Relaxed structures from a DFT study of iPrOH adsorbed on amorphous SiO2 with 4.1 OH per nm²

They can include metastable forms and reference structures, such as a clean host or a free molecule. Learned potentials proposed many of the starting structures, and made any amorphous part.

A slab (C3H20O61Si29), relaxed in r2SCAN+rVV10 with the first 34 atoms held:
113
Lattice="12.0481 0 0 -0.1842 12.0409 0 0 0 32" pbc="T T F"
H 6.495 8.504 5
H 1.397 2.37 5.221
H 5.891 4.253 5.189
H 11.44 11.547 5.236
O 0.269 11.591 5.618
O 0.771 2.226 5.933
O 8.161 3.645 6.092
H 10.633 4.226 6.212
Si 6.606 3.958 6.436
Si 6.571 8.685 6.449
Si 0.771 0.764 6.654
O 7.192 10.182 6.744
H 2.94 4.14 6.884
Si 9.444 3.98 7.027
O 5.941 2.668 7.147
O 7.549 7.546 7.092
O 5.076 8.57 7.086
O 2.237 0.405 7.21
O 6.488 5.182 7.481
O 9.145 0.083 7.704
O 11.695 0.874 7.784
O 9.067 5.368 7.81
O 3.884 10.753 7.875
O 9.703 2.679 7.951
Si 7.654 6.183 7.968
Si 7.948 10.878 8
Si 3.326 0.06 8.346
Si 10.2 1.178 8.301
Si 4.285 9.267 8.312
O 8.806 9.659 8.647
O 2.967 8.441 8.835
O 6.863 11.426 9.101
O 5.329 9.28 9.562
O 2.308 11.819 9.685
Si 3.035 4.306 8.323
O 3.049 5.902 8.442
O 4.468 1.166 8.659
Si 5.37 2.511 8.669
O 4.393 3.747 8.99
O 1.82 3.621 9.154
O 7.323 6.417 9.537
Si 2.863 7.016 9.566
O 6.526 2.611 9.813
O 10.352 1.097 9.9
Si 9.195 9.473 10.217
O 1.419 6.736 10.259
O 11.723 3.291 10.505
O 10.675 10.006 10.516
Si 1.286 3.313 10.646
O 4.136 7.031 10.582
O 9.034 3.191 10.748
O 9.006 7.957 10.707
Si 7.109 11.492 10.707
Si 10.444 2.381 10.892
Si 4.968 8.403 10.914
O 7.974 0.861 11.042
Si 7.612 2.433 11.011
Si 7.663 7.079 10.967
Si 2.002 0.277 11.14
O 8.17 10.354 11.101
O 1.931 1.919 11.215
O 0.328 11.787 11.377
O 6.412 7.993 11.489
O 1.664 4.546 11.68
Si 1.168 6.12 11.741
O 5.864 11.333 11.727
Si 11.408 10.589 11.833
O 3.977 9.263 11.851
O 7.953 6.049 12.17
O 11.71 6.138 12.344
O 2.762 11.627 12.266
O 10.732 1.875 12.385
O 0.21 9.33 12.389
O 7.146 2.767 12.522
O 1.958 7.186 12.69
O 10.351 11.261 12.886
Si 3.375 10.281 12.956
Si 1.165 8.458 13.372
Si 5.963 11.286 13.38
Si 10.349 0.746 13.485
H 1.126 3.385 13.566
H 8.037 10.451 13.582
Si 8.256 6.455 13.732
H 3.296 2.288 13.762
O 9.715 7.193 13.759
O 6.264 0.735 13.95
O 8.797 1.006 13.852
Si 7.407 1.875 13.887
Si 11.2 6.585 13.851
O 2.289 9.496 13.877
O 7.134 10.262 13.863
O 4.574 10.699 13.936
H 3.127 4.814 14.142
H 7.039 8.322 14.146
O 7.116 7.381 14.368
O 0.166 7.736 14.427
O 0.872 3.292 14.496
O 8.384 5.099 14.623
O 11.351 0.913 14.732
H 11.876 1.733 14.742
C 2.988 2.132 14.801
H 11.808 4.579 14.762
O 11.129 5.291 14.822
H 2.458 1.181 14.87
H 9.301 4.934 14.911
H 7.545 3.721 15.081
O 7.252 2.792 15.181
C 2.8 4.625 15.168
C 2.119 3.278 15.271
H 3.895 2.067 15.403
H 2.134 5.432 15.481
H 3.686 4.649 15.804
H 1.775 3.102 16.293

A slab (C3H20O61Si29), relaxed in r2SCAN+rVV10 with the first 34 atoms held:
113
Lattice="12.0481 0 0 -0.1842 12.0409 0 0 0 32" pbc="T T F"
H 6.495 8.504 5
H 1.397 2.37 5.221
H 5.891 4.253 5.189
H 11.44 11.547 5.236
O 0.269 11.591 5.618
O 0.771 2.226 5.933
O 8.161 3.645 6.092
H 10.633 4.226 6.212
Si 6.606 3.958 6.436
Si 6.571 8.685 6.449
Si 0.771 0.764 6.654
O 7.192 10.182 6.744
H 2.94 4.14 6.884
Si 9.444 3.98 7.027
O 5.941 2.668 7.147
O 7.549 7.546 7.092
O 5.076 8.57 7.086
O 2.237 0.405 7.21
O 6.488 5.182 7.481
O 9.145 0.083 7.704
O 11.695 0.874 7.784
O 9.067 5.368 7.81
O 3.884 10.753 7.875
O 9.703 2.679 7.951
Si 7.654 6.183 7.968
Si 7.948 10.878 8
Si 3.326 0.06 8.346
Si 10.2 1.178 8.301
Si 4.285 9.267 8.312
O 8.806 9.659 8.647
O 2.967 8.441 8.835
O 6.863 11.426 9.101
O 5.329 9.28 9.562
O 2.308 11.819 9.685
Si 3.013 4.29 8.33
O 3.005 5.885 8.463
O 4.471 1.164 8.66
Si 5.366 2.514 8.669
O 4.386 3.747 8.989
O 1.808 3.571 9.145
O 7.321 6.418 9.535
Si 2.847 7.019 9.57
O 6.53 2.616 9.809
O 10.357 1.103 9.902
Si 9.192 9.469 10.216
O 1.4 6.799 10.27
O 10.676 9.999 10.502
O 11.735 3.288 10.557
O 4.133 7.027 10.573
Si 1.305 3.312 10.668
O 8.999 7.957 10.714
Si 7.105 11.492 10.704
O 9.041 3.184 10.775
Si 10.455 2.376 10.908
Si 4.962 8.396 10.91
O 7.974 0.858 11.038
Si 7.611 2.432 11.008
Si 7.657 7.075 10.968
Si 2.007 0.279 11.14
O 8.171 10.356 11.106
O 1.948 1.912 11.218
O 0.33 11.782 11.38
O 6.407 7.99 11.492
O 1.725 4.584 11.612
Si 1.182 6.122 11.735
O 5.861 11.334 11.726
Si 11.424 10.569 11.814
O 3.974 9.254 11.853
O 7.947 6.038 12.164
O 11.723 6.134 12.337
O 2.76 11.615 12.265
O 10.721 1.833 12.4
O 0.22 9.314 12.373
O 7.128 2.752 12.519
O 1.971 7.178 12.701
O 10.357 11.22 12.881
Si 3.365 10.269 12.956
Si 10.287 0.697 13.45
Si 1.167 8.441 13.369
H 7.98 10.344 13.41
Si 5.946 11.277 13.378
H 3.143 2.341 13.641
Si 8.268 6.427 13.726
O 9.719 7.179 13.743
O 8.749 0.955 13.835
Si 11.206 6.565 13.844
O 7.125 10.255 13.849
Si 7.373 1.859 13.881
O 2.276 9.494 13.883
O 4.563 10.685 13.94
O 6.228 0.725 13.96
H 2.954 4.826 14.058
H 7.014 8.268 14.147
O 7.125 7.337 14.387
O 0.156 7.736 14.423
O 0.791 3.346 14.497
H 0.331 2.495 14.584
O 8.419 5.065 14.604
O 11.276 0.955 14.726
H 2.372 1.193 14.749
C 2.895 2.151 14.687
H 11.817 4.546 14.734
O 11.135 5.279 14.815
H 9.348 4.914 14.873
H 7.58 3.699 15.072
C 2.703 4.629 15.102
O 7.275 2.773 15.181
C 2.039 3.277 15.233
H 3.825 2.064 15.251
H 11.147 0.443 15.527
H 2.052 5.426 15.466
H 3.625 4.653 15.683
H 1.8 3.086 16.287

A slab (C3H20O61Si29), relaxed in r2SCAN+rVV10 with the first 34 atoms held:
113
Lattice="12.0481 0 0 -0.1842 12.0409 0 0 0 32" pbc="T T F"
H 6.495 8.504 5
H 1.397 2.37 5.221
H 5.891 4.253 5.189
H 11.44 11.547 5.236
O 0.269 11.591 5.618
O 0.771 2.226 5.933
O 8.161 3.645 6.092
H 10.633 4.226 6.212
Si 6.606 3.958 6.436
Si 6.571 8.685 6.449
Si 0.771 0.764 6.654
O 7.192 10.182 6.744
H 2.94 4.14 6.884
Si 9.444 3.98 7.027
O 5.941 2.668 7.147
O 7.549 7.546 7.092
O 5.076 8.57 7.086
O 2.237 0.405 7.21
O 6.488 5.182 7.481
O 9.145 0.083 7.704
O 11.695 0.874 7.784
O 9.067 5.368 7.81
O 3.884 10.753 7.875
O 9.703 2.679 7.951
Si 7.654 6.183 7.968
Si 7.948 10.878 8
Si 3.326 0.06 8.346
Si 10.2 1.178 8.301
Si 4.285 9.267 8.312
O 8.806 9.659 8.647
O 2.967 8.441 8.835
O 6.863 11.426 9.101
O 5.329 9.28 9.562
O 2.308 11.819 9.685
Si 3.021 4.294 8.327
O 3.013 5.889 8.457
O 4.469 1.165 8.661
Si 5.368 2.514 8.669
O 4.389 3.748 8.989
O 1.812 3.58 9.143
O 7.321 6.416 9.536
Si 2.85 7.019 9.569
O 6.53 2.618 9.807
O 10.355 1.098 9.902
Si 9.195 9.471 10.216
O 1.403 6.778 10.268
O 11.73 3.285 10.536
O 10.68 9.995 10.512
O 4.131 7.028 10.576
Si 1.296 3.307 10.653
O 9.002 7.956 10.71
Si 7.108 11.491 10.705
O 9.041 3.184 10.767
Si 10.452 2.371 10.91
Si 4.962 8.399 10.91
O 7.968 0.861 11.04
Si 7.611 2.434 11.008
Si 7.658 7.079 10.966
Si 2.005 0.272 11.142
O 8.173 10.356 11.101
O 1.939 1.911 11.22
O 0.334 11.77 11.387
O 6.407 7.991 11.489
O 1.706 4.566 11.631
Si 1.181 6.116 11.736
O 5.863 11.327 11.726
O 3.972 9.257 11.849
Si 11.41 10.573 11.832
O 7.947 6.049 12.17
O 2.767 11.624 12.269
O 10.732 1.849 12.402
O 11.728 6.109 12.358
O 0.2 9.309 12.398
O 7.129 2.766 12.515
O 1.968 7.178 12.697
O 10.343 11.237 12.879
Si 3.372 10.274 12.956
Si 1.167 8.444 13.376
Si 5.957 11.284 13.378
Si 10.325 0.714 13.486
H 1.62 2.821 13.642
H 8.033 10.453 13.562
Si 8.259 6.458 13.728
O 8.77 0.99 13.831
O 9.73 7.172 13.751
O 6.237 0.738 13.946
Si 7.39 1.87 13.876
Si 11.212 6.561 13.857
O 2.283 9.492 13.879
O 7.136 10.272 13.866
O 4.573 10.687 13.937
H 7.055 8.339 14.135
H 3.707 4.057 14.199
O 7.134 7.402 14.368
O 0.178 7.711 14.437
H 2.298 5.072 14.511
H 3.512 1.482 14.613
O 8.367 5.105 14.628
C 1.936 2.941 14.679
O 11.294 0.813 14.764
C 2.816 4.163 14.821
O 11.104 5.282 14.845
H 9.283 4.936 14.916
H 11.662 1.675 15.027
H 11.783 4.584 14.96
H 1.933 0.813 15.063
H 7.538 3.719 15.066
C 2.595 1.673 15.174
O 7.259 2.787 15.175
O 0.665 3.156 15.384
H 3.145 4.286 15.856
H 2.875 1.771 16.228
H 0.859 3.196 16.329
